Relaxed structures: CuGa2PSe2

In CuGa2PSe2, a fraction x of the Se atoms was replaced by S. Every composition used one cell of 12 atoms with 4 of these sites, and the atoms and the lattice relaxed.

CuGa2PSe2 (I-4m2), relaxed in HSE06 (our DFT code):
{"group": "I-4m2", "cell": {"a": 3.907, "c": 16.943}, "sites": [["Cu", "2a", 0, 0, 0], ["Ga", "4e", 0, 0, 0.3293], ["P", "2d", 0, 0.5, 0.75], ["Se", "4f", 0, 0.5, 0.0844]]}

CuGa2PSe2 (I-4m2), relaxed in r2SCAN+D3(BJ)-ATM (our DFT code):
{"group": "I-4m2", "cell": {"a": 3.882, "c": 16.746}, "sites": [["Cu", "2a", 0, 0, 0], ["Ga", "4e", 0, 0, 0.3298], ["P", "2d", 0, 0.5, 0.75], ["Se", "4f", 0, 0.5, 0.0826]]}

Cu2Ga4P2Se3S (C2), relaxed in PBEsol (our DFT code):
{"group": "C2", "cell": {"a": 5.453, "b": 16.507, "c": 5.453, "beta": 90.27}, "sites": [["Cu", "4c", 0.2357, 0.2546, 0.2661], ["Ga", "4c", 0.2461, 0.4168, 0.7449], ["Ga", "4c", 0.2499, 0.08, 0.7532], ["P", "2a", 0, 0.4974, 0], ["P", "2b", 0, 0.9986, 0.5], ["S", "2b", 0, 0.3334, 0.5], ["Se", "2a", 0, 0.1704, 0], ["Se", "2a", 0, 0.8284, 0], ["Se", "2b", 0, 0.6691, 0.5]]}

Cu2Ga4P2Se3S (C2), relaxed in r2SCAN (our DFT code):
{"group": "C2", "cell": {"a": 5.467, "b": 16.635, "c": 5.468, "beta": 90.28}, "sites": [["Cu", "4c", 0.2353, 0.2545, 0.2664], ["Ga", "4c", 0.2463, 0.4174, 0.7452], ["Ga", "4c", 0.2499, 0.0795, 0.7529], ["P", "2a", 0, 0.4975, 0], ["P", "2b", 0, 0.9985, 0.5], ["S", "2b", 0, 0.3351, 0.5], ["Se", "2a", 0, 0.1687, 0], ["Se", "2a", 0, 0.8299, 0], ["Se", "2b", 0, 0.6675, 0.5]]}

Cu2Ga4P2Se3S (C2), relaxed in r2SCAN+D3(BJ)-ATM (our DFT code):
{"group": "C2", "cell": {"a": 5.447, "b": 16.571, "c": 5.447, "beta": 90.28}, "sites": [["Cu", "4c", 0.2353, 0.2545, 0.2665], ["Ga", "4c", 0.2463, 0.4173, 0.7452], ["Ga", "4c", 0.25, 0.0796, 0.7529], ["P", "2a", 0, 0.4975, 0], ["P", "2b", 0, 0.9986, 0.5], ["S", "2b", 0, 0.335, 0.5], ["Se", "2a", 0, 0.1688, 0], ["Se", "2a", 0, 0.8297, 0], ["Se", "2b", 0, 0.6677, 0.5]]}

CuGa2PSeS (C2221), relaxed in PBEsol (our DFT code):
{"group": "C222_1", "cell": {"a": 5.414, "b": 16.332, "c": 5.405}, "sites": [["Cu", "4a", 0.2212, 0, 0.5], ["Ga", "8c", 0.2458, 0.167, 0.9916], ["P", "4b", 0, 0.2488, 0.25], ["S", "4b", 0, 0.0817, 0.75], ["Se", "4b", 0, 0.4218, 0.75]]}

CuGa2PSeS (C2221), relaxed in r2SCAN (our DFT code):
{"group": "C222_1", "cell": {"a": 5.429, "b": 16.459, "c": 5.421}, "sites": [["Cu", "4a", 0.2205, 0, 0.5], ["Ga", "8c", 0.2459, 0.1676, 0.9922], ["P", "4b", 0, 0.249, 0.25], ["S", "4b", 0, 0.0835, 0.75], ["Se", "4b", 0, 0.4202, 0.75]]}

CuGa2PSeS (C2221), relaxed in TM (VASP):
{"group": "C222_1", "cell": {"a": 5.406, "b": 16.392, "c": 5.404}, "sites": [["Cu", "4a", 0.2221, 0, 0.5], ["Ga", "8c", 0.2461, 0.1675, 0.9913], ["P", "4b", 0, 0.2486, 0.25], ["S", "4b", 0, 0.0833, 0.75], ["Se", "4b", 0, 0.4206, 0.75]]}

CuGa2PSeS (C2221), relaxed in r2SCAN+D3(BJ)-ATM (our DFT code):
{"group": "C222_1", "cell": {"a": 5.409, "b": 16.395, "c": 5.401}, "sites": [["Cu", "4a", 0.2205, 0, 0.5], ["Ga", "8c", 0.246, 0.1675, 0.9922], ["P", "4b", 0, 0.249, 0.25], ["S", "4b", 0, 0.0834, 0.75], ["Se", "4b", 0, 0.4204, 0.75]]}

Cu2Ga4P2SeS3 (C2), relaxed in PBEsol (our DFT code):
{"group": "C2", "cell": {"a": 5.367, "b": 16.166, "c": 5.367, "beta": 90.22}, "sites": [["Cu", "4c", 0.2356, 0.7546, 0.7338], ["Ga", "4c", 0.2458, 0.5828, 0.2553], ["Ga", "4c", 0.2497, 0.914, 0.247], ["P", "2a", 0, 0.4985, 0], ["P", "2b", 0, 0.9974, 0.5], ["S", "2a", 0, 0.8292, 0], ["S", "2b", 0, 0.3305, 0.5], ["S", "2b", 0, 0.6686, 0.5], ["Se", "2a", 0, 0.1731, 0]]}

Cu2Ga4P2SeS3 (C2), relaxed in r2SCAN (our DFT code):
{"group": "C2", "cell": {"a": 5.383, "b": 16.288, "c": 5.384, "beta": 90.24}, "sites": [["Cu", "4c", 0.2352, 0.2545, 0.2335], ["Ga", "4c", 0.2459, 0.0822, 0.755], ["Ga", "4c", 0.2497, 0.4146, 0.7473], ["P", "2a", 0, 0.4975, 0], ["P", "2b", 0, 0.9985, 0.5], ["S", "2a", 0, 0.1668, 0], ["S", "2a", 0, 0.8321, 0], ["S", "2b", 0, 0.3309, 0.5], ["Se", "2b", 0, 0.6715, 0.5]]}

Cu2Ga4P2SeS3 (C2), relaxed in r2SCAN+D3(BJ)-ATM (our DFT code):
{"group": "C2", "cell": {"a": 5.364, "b": 16.225, "c": 5.364, "beta": 90.25}, "sites": [["Cu", "4c", 0.2352, 0.7545, 0.7335], ["Ga", "4c", 0.246, 0.5823, 0.255], ["Ga", "4c", 0.2497, 0.9145, 0.2472], ["P", "2a", 0, 0.4985, 0], ["P", "2b", 0, 0.9975, 0.5], ["S", "2a", 0, 0.8308, 0], ["S", "2b", 0, 0.3319, 0.5], ["S", "2b", 0, 0.6669, 0.5], ["Se", "2a", 0, 0.1717, 0]]}

CuGa2PS2 (I-4m2), relaxed in HSE06 (our DFT code):
{"group": "I-4m2", "cell": {"a": 3.791, "c": 16.252}, "sites": [["Cu", "2a", 0, 0, 0], ["Ga", "4e", 0, 0, 0.3347], ["P", "2d", 0, 0.5, 0.75], ["S", "4f", 0, 0.5, 0.0826]]}

CuGa2PS2 (I-4m2), relaxed in PBEsol (our DFT code):
{"group": "I-4m2", "cell": {"a": 3.766, "c": 15.994}, "sites": [["Cu", "2a", 0, 0, 0], ["Ga", "4e", 0, 0, 0.3358], ["P", "2d", 0, 0.5, 0.75], ["S", "4f", 0, 0.5, 0.079]]}

CuGa2PS2 (started in I-4m2), relaxed in TM (VASP):
{"group": "F222", "cell": {"a": 5.319, "b": 5.332, "c": 16.064}, "sites": [["Cu", "4a", 0, 0, 0], ["Ga", "8g", 0, 0, 0.3354], ["P", "4d", 0.25, 0.25, 0.75], ["S", "8h", 0.25, 0.25, 0.0804]]}

CuGa2PS2 (I-4m2), relaxed in r2SCAN+D3(BJ)-ATM (our DFT code):
{"group": "I-4m2", "cell": {"a": 3.765, "c": 16.048}, "sites": [["Cu", "2a", 0, 0, 0], ["Ga", "4e", 0, 0, 0.3353], ["P", "2d", 0, 0.5, 0.75], ["S", "4f", 0, 0.5, 0.0805]]}
